Relaxed crystal structures

MgReF6 (R-3), relaxed in r2SCAN:
{"group": "R-3", "cell": {"a": 5.159, "c": 13.718}, "sites": [["Mg", "3a", 0, 0, 0], ["Re", "3b", 0, 0, 0.5], ["F", "18f", 0.0022, 0.3861, 0.2496]]}

MgF2 (Pnma), relaxed in r2SCAN:
{"group": "Pnma", "cell": {"a": 9.636, "b": 3.054, "c": 4.738}, "sites": [["Mg", "4c", 0.1344, 0.25, 0.067], ["F", "4c", 0.2664, 0.25, 0.3812], ["F", "4c", 0.9767, 0.25, 0.7872]]}

NaMgAlF6 (P312), relaxed in r2SCAN:
{"group": "P312", "cell": {"a": 5.049, "c": 4.812}, "sites": [["Na", "1a", 0, 0, 0], ["Mg", "1d", "1/3", "2/3", 0.5], ["Al", "1f", "2/3", "1/3", 0.5], ["F", "6l", 0.3793, 0.025, 0.2902]]}

MgAlF5 (C2/c), relaxed in r2SCAN:
{"group": "C2/c", "cell": {"a": 7.058, "b": 7.296, "c": 6.984, "beta": 119.63}, "sites": [["Al", "4a", 0, 0, 0], ["Mg", "4b", 0, 0.5, 0], ["F", "4e", 0, 0.0337, 0.25], ["F", "8f", 0.2975, 0.9867, 0.1497], ["F", "8f", 0.0124, 0.2418, 0.9771]]}

CuMgF4 (Cmmm), relaxed in r2SCAN:
{"group": "Cmmm", "cell": {"a": 6.906, "b": 6.612, "c": 2.98}, "sites": [["Cu", "2a", 0, 0, 0], ["Mg", "2c", 0.5, 0, 0.5], ["F", "4g", 0.3153, 0, 0], ["F", "4j", 0, 0.1919, 0.5]]}

K3Mg2F7 (I4/mmm), relaxed in r2SCAN:
{"group": "I4/mmm", "cell": {"a": 3.97, "c": 21.068}, "sites": [["K", "2b", 0, 0, 0.5], ["K", "4e", 0, 0, 0.3141], ["Mg", "4e", 0, 0, 0.095], ["F", "2a", 0, 0, 0], ["F", "8g", 0, 0.5, 0.0943], ["F", "4e", 0, 0, 0.1894]]}

Ba2MgF6 (I4/mmm), relaxed in PBEsol:
{"group": "I4/mmm", "cell": {"a": 4.017, "c": 16.295}, "sites": [["Ba", "4e", 0, 0, 0.3487], ["Mg", "2a", 0, 0, 0], ["F", "4c", 0, 0.5, 0], ["F", "4e", 0, 0, 0.1186], ["F", "4d", 0, 0.5, 0.25]]}

KBaMgF5 (P4/nmm), relaxed in r2SCAN:
{"group": "P4/nmm", "origin": 2, "cell": {"a": 4.004, "c": 14.775}, "sites": [["K", "2c", 0.25, 0.25, 0.5922], ["Ba", "2c", 0.25, 0.25, 0.8888], ["Mg", "2c", 0.25, 0.25, 0.2816], ["F", "2a", 0.75, 0.25, 0], ["F", "2c", 0.25, 0.25, 0.1501], ["F", "2c", 0.25, 0.25, 0.415], ["F", "4f", 0.75, 0.25, 0.2783]]}
